Relaxed point defects in Sr3ZrTi2O9 (C2/m)

Each is one defect in a periodic cell, named by the atoms that it adds and removes. Nearby atoms may have rearranged, and its site needn't be the most stable one. Unless it was free, the lattice is the bulk crystal's, which may come from another functional.

O in place of one Zr atom (O73Sr24Ti16Zr7, charge -2), loosely relaxed in r2SCAN:
120
Lattice="7.9205 -8.0253 0.0004 7.9205 8.0253 0.0004 -3.9514 0 11.882" pbc="T T T"
Sr 7.914 -2.028 0.025
Sr 11.944 2.001 0.012
Sr 8.115 -6.151 0.07
O 9.608 -4.048 0.052
O 13.656 -0.07 0.09
O 5.694 0.01 0.058
O 9.67 3.918 0.086
Sr 3.754 -1.75 0.178
Sr 3.89 1.977 0.16
O 0.033 -0.128 1.481
O 1.59 -1.975 1.57
O 3.881 -3.678 1.785
O 7.913 0.325 1.753
O 3.885 4.256 1.77
O 5.859 -6.106 1.96
Ti 9.892 -4.072 2.033
Zr 5.947 -4.002 1.991
O 9.687 -2.006 1.954
O 6.277 -1.949 2.004
Ti 5.893 -0.028 2.032
Zr 9.875 -0.01 1.972
O 5.687 1.937 2.007
O 2.098 2.168 2.042
Zr 5.929 3.969 2.007
Ti 13.812 -0.069 2.091
O 10.252 2.103 2.119
Ti 9.901 3.917 2.06
O 6.13 6.032 2.133
O 1.159 -0.718 2.204
O 7.962 -4.145 2.333
O 4.133 -0.279 2.274
O 11.979 -0.206 2.319
O 7.981 3.733 2.252
O 14.275 0.058 3.936
Sr 3.814 1.763 3.873
O 10.063 4.242 3.94
Sr 8.085 -6.103 3.967
O 5.628 -4.025 4.027
O 10.13 -3.953 4.04
Sr 11.884 -2.094 4.042
Sr 3.92 -1.964 4.046
Sr 7.958 -2.036 4.007
O 6.246 0.026 4.025
O 9.659 -0.004 4.036
Sr 7.9 1.952 4.062
Sr 11.916 2.009 4.082
O 5.628 3.882 4.061
Sr 7.978 6.023 4.083
O 1.912 0.095 4.243
O 11.94 -0.011 5.628
O 7.9 -4.031 5.684
O 7.898 4.001 5.711
O 4.067 -0.02 5.79
O 9.924 2.063 5.84
O 5.966 5.985 5.824
Ti 6.029 -3.939 5.903
O 5.986 -2.024 5.889
Ti 9.864 -0.052 5.936
Ti 5.922 0.061 5.924
Ti 2.06 3.958 5.948
Ti 5.993 4.064 5.916
Ti 5.912 -7.965 5.961
O 5.94 -6.038 5.961
Ti 2.028 -4.031 6.001
O 1.964 -2.002 6.049
O 9.91 -1.962 5.979
Ti 1.916 -0.057 6.002
O 5.982 1.972 6.027
O 1.988 2.078 6.034
O 3.925 -3.996 6.135
O 0.025 0.001 6.229
O 7.982 0.02 6.192
O 3.932 4.058 6.217
O 6.177 -3.931 7.821
Sr 3.999 -1.947 7.817
O -2.221 -0.099 7.789
O 10.201 0.082 7.826
Sr 3.991 2.016 7.833
Sr -0.023 2.085 7.83
Sr 7.913 2.061 7.841
O 6.161 4.061 7.844
Sr 3.951 -5.97 7.854
O 1.756 -4.083 7.87
Sr -0.031 -1.984 7.897
Sr 7.911 -1.946 7.871
O 5.792 -0.089 7.926
O 2.397 0.034 7.899
O 1.697 4.058 7.913
Sr 3.957 6.064 7.852
O -0.027 0.199 9.471
O 3.897 -3.725 9.588
O 7.899 0.285 9.637
O 5.691 -6.04 9.685
O 3.895 4.257 9.657
O 5.685 1.953 9.812
Ti 1.947 4.003 9.825
Ti 1.997 -3.988 9.919
Zr 5.925 -4.001 9.892
O 1.727 -2.073 9.865
O 9.655 -2.048 9.876
O 6.215 -1.934 9.945
Ti -1.949 0.033 9.892
Zr 1.969 0.002 9.888
Ti 5.949 0.023 9.856
Zr 9.923 0.041 9.898
O 2.223 2.079 9.856
O 10.204 2.074 9.941
Zr 5.957 4.029 9.92
O 6.195 6.072 9.93
O 11.958 -0.253 10.038
O 7.968 -4.269 10.141
O 8 3.706 10.055
O 4.058 -0.227 10.183
O -1.683 0.228 11.634
Sr 3.839 5.952 11.734
O 2.254 -4.001 11.815
O 6.287 0.11 11.828
Sr 3.92 2.015 11.821
O 2.191 4.026 11.83
Sr 7.919 -2.015 11.865

O in place of one Zr atom (O73Sr24Ti16Zr7, charge -1, atomic moments summing to 0.9 μB), loosely relaxed in r2SCAN:
120
Lattice="7.9205 -8.0253 0.0004 7.9205 8.0253 0.0004 -3.9514 0 11.882" pbc="T T T"
Sr 8.04 -6.049 0.021
Sr 7.904 -2.044 0.001
O 9.653 -3.976 0.058
Sr 3.836 -1.827 0.095
O 13.735 -0.019 0.108
O 5.723 0.06 0.055
Sr 3.862 1.914 0.134
O 9.698 4.14 0.12
O 0.173 0.126 1.734
O 3.864 -3.596 1.842
O 7.907 0.369 1.775
O 3.902 4.333 1.82
O 1.435 -1.74 1.936
O 5.782 -6.118 2.022
Ti 9.899 -4.073 2.033
Zr 5.945 -4.014 1.987
O 6.284 -1.95 1.962
O 9.619 -2.018 2.034
O 1.432 -0.375 1.969
Zr 9.842 -0.051 1.97
Ti 5.886 -0.038 2.024
O 10.32 2.078 1.985
O 2.175 2.178 1.996
Ti 9.947 3.839 2.041
Zr 5.931 3.984 1.988
O 6.235 6.073 2.016
Ti 13.746 -0.084 2.095
O 5.678 1.961 2.055
O 4.126 -0.288 2.24
O 8.024 3.768 2.215
O 7.953 -4.217 2.286
O 11.96 -0.287 2.304
O 14.215 -0.014 3.948
Sr 3.798 1.758 3.881
Sr 8.031 -6.119 3.977
O 5.654 -3.969 4.032
O 10.104 -4.004 4.036
Sr 7.93 -2.052 4.017
Sr 3.886 -1.986 4.027
O 6.223 -0.024 4.017
O 9.686 0.094 4.032
O 10.063 4.117 3.955
Sr 11.857 -2.12 4.08
Sr 7.87 1.958 4.057
Sr 11.904 1.996 4.09
O 5.729 4.02 4.051
Sr 7.914 5.981 4.093
O 1.827 0.021 4.173
O 7.904 -4.019 5.713
O 11.925 -0.001 5.652
O 4.038 -0.017 5.763
O 7.904 4.011 5.766
O 5.96 -6.033 5.89
Ti 6.011 -3.98 5.908
O 9.91 -1.963 5.925
Ti 9.861 -0.062 5.928
Ti 5.906 0.028 5.906
O 5.968 1.984 5.937
O 9.907 2.061 5.923
Ti 2.044 3.926 5.942
Ti 5.983 4.021 5.939
O 5.944 5.997 5.935
Ti 2.029 -4.056 5.984
O 1.977 -2.024 5.991
O 5.97 -2.017 5.956
Ti 1.91 -0.095 5.963
Ti 13.82 0.027 5.963
O 1.977 2.043 6.012
O 3.931 -4.021 6.132
O 0.019 -0.025 6.213
O 7.968 0.008 6.169
O 3.937 4.03 6.176
O 6.154 -4.013 7.825
Sr 4.015 -1.966 7.813
Sr 7.918 -1.975 7.845
O -2.229 0.002 7.801
O 10.182 0.035 7.828
Sr 3.997 1.993 7.828
Sr 7.927 2.042 7.834
Sr -0.013 2.058 7.822
Sr 3.979 6.05 7.848
Sr 3.971 -5.991 7.85
O 1.779 -4.02 7.898
Sr -0.011 -2.006 7.882
O 2.343 -0.031 7.873
O 5.78 0.014 7.917
O 6.137 3.969 7.857
O 1.73 4.065 7.898
O -0.03 0.236 9.507
O 3.902 -3.701 9.658
O 7.9 0.306 9.673
O 3.901 4.283 9.689
O 5.664 -6.048 9.798
O 2.254 2.078 9.814
Ti 1.959 4.002 9.826
O 6.211 6.071 9.82
Ti 1.987 -3.99 9.885
Zr 5.946 -4.005 9.889
O 1.698 -2.069 9.943
O 9.644 -2.052 9.891
O 6.232 -1.934 9.856
Ti -1.953 0.014 9.884
Zr 1.97 0.007 9.88
Ti 5.948 0.012 9.853
Zr 9.93 0.019 9.888
O 5.679 1.959 9.946
O 10.212 2.07 9.9
Zr 5.953 4.031 9.921
O 11.957 -0.281 10.039
O 7.981 -4.291 10.129
O 4.055 -0.248 10.143
O 7.994 3.708 10.062
O -1.699 0.081 11.649
O 2.21 -4.061 11.826
Sr 7.925 -2.033 11.834
O 6.266 -0.001 11.831
Sr 8.011 1.944 11.826
Sr 3.897 2.023 11.822
O 2.197 4.007 11.822
Sr 3.865 5.978 11.797
